Relaxed crystal structures

Ir3Ga2Sn2 (I4/mmm), relaxed in r2SCAN:
{"group": "I4/mmm", "cell": {"a": 3.051, "c": 25.177}, "sites": [["Ir", "2a", 0, 0, 0], ["Ir", "4e", 0, 0, 0.1188], ["Ga", "4e", 0, 0, 0.4392], ["Sn", "4e", 0, 0, 0.3069]]}

Ir5In2Ga4 (I4/mmm), relaxed in r2SCAN:
{"group": "I4/mmm", "cell": {"a": 3.007, "c": 37.538}, "sites": [["Ir", "2a", 0, 0, 0], ["Ir", "4e", 0, 0, 0.0806], ["Ir", "4e", 0, 0, 0.1615], ["Ga", "4e", 0, 0, 0.459], ["Ga", "4e", 0, 0, 0.3767], ["In", "4e", 0, 0, 0.2869]]}

Ir3In2Ga2 (P4/mmm), relaxed in r2SCAN:
{"group": "P4/mmm", "cell": {"a": 3.028, "c": 12.531}, "sites": [["Ir", "1a", 0, 0, 0], ["Ir", "2g", 0, 0, 0.2397], ["Ga", "2h", 0.5, 0.5, 0.1236], ["In", "2h", 0.5, 0.5, 0.3868]]}

Ir5Ga4Sn2 (P4/mmm), relaxed in r2SCAN:
{"group": "P4/mmm", "cell": {"a": 3.016, "c": 20.375}, "sites": [["Ir", "1a", 0, 0, 0], ["Ir", "2g", 0, 0, 0.1483], ["Ir", "2g", 0, 0, 0.2976], ["Ga", "2h", 0.5, 0.5, 0.0751], ["Ga", "2h", 0.5, 0.5, 0.2264], ["Sn", "2h", 0.5, 0.5, 0.3939]]}

Ir4Ga4Sn (P4mm), no spin, relaxed in r2SCAN:
{"group": "P4mm", "cell": {"a": 3.023, "c": 15.086}, "sites": [["Ga", "1b", 0.5, 0.5, 0], ["Ir", "1a", 0, 0, 0.0981], ["Ga", "1b", 0.5, 0.5, 0.2007], ["Ir", "1a", 0, 0, 0.3021], ["Ga", "1b", 0.5, 0.5, 0.4028], ["Ir", "1a", 0, 0, 0.5031], ["Ga", "1b", 0.5, 0.5, 0.6047], ["Ir", "1a", 0, 0, 0.705], ["Sn", "1b", 0.5, 0.5, 0.8238]]}

Ir5InGa4 (P4/mmm), relaxed in r2SCAN:
{"group": "P4/mmm", "cell": {"a": 3.002, "c": 16.031}, "sites": [["Ir", "1a", 0, 0, 0], ["Ir", "2g", 0, 0, 0.1889], ["Ir", "2g", 0, 0, 0.3789], ["Ga", "2h", 0.5, 0.5, 0.096], ["Ga", "2h", 0.5, 0.5, 0.2894], ["In", "1d", 0.5, 0.5, 0.5]]}

Ir5Ga4Bi (P4/mmm), no spin, relaxed in r2SCAN:
{"group": "P4/mmm", "cell": {"a": 3.049, "c": 16.323}, "sites": [["Ir", "1a", 0, 0, 0], ["Ir", "2g", 0, 0, 0.182], ["Ir", "2g", 0, 0, 0.3624], ["Ga", "2h", 0.5, 0.5, 0.0931], ["Ga", "2h", 0.5, 0.5, 0.2809], ["Bi", "1d", 0.5, 0.5, 0.5]]}

Ir5Ga4Sn (P4/mmm), relaxed in r2SCAN:
{"group": "P4/mmm", "cell": {"a": 2.996, "c": 16.183}, "sites": [["Ir", "1a", 0, 0, 0], ["Ir", "2g", 0, 0, 0.1892], ["Ir", "2g", 0, 0, 0.3813], ["Ga", "2h", 0.5, 0.5, 0.0954], ["Ga", "2h", 0.5, 0.5, 0.287], ["Sn", "1d", 0.5, 0.5, 0.5]]}

Ir5Ga4Sn (I4mm), relaxed in r2SCAN:
{"group": "I4mm", "cell": {"a": 3.024, "c": 32.783}, "sites": [["Ir", "2a", 0, 0, 0], ["Ir", "2a", 0, 0, 0.0896], ["Ir", "2a", 0, 0, 0.1811], ["Ir", "2a", 0, 0, 0.2731], ["Ir", "2a", 0, 0, 0.3659], ["Ga", "2a", 0, 0, 0.5396], ["Ga", "2a", 0, 0, 0.6338], ["Ga", "2a", 0, 0, 0.7269], ["Ga", "2a", 0, 0, 0.8201], ["Sn", "2a", 0, 0, 0.9219]]}
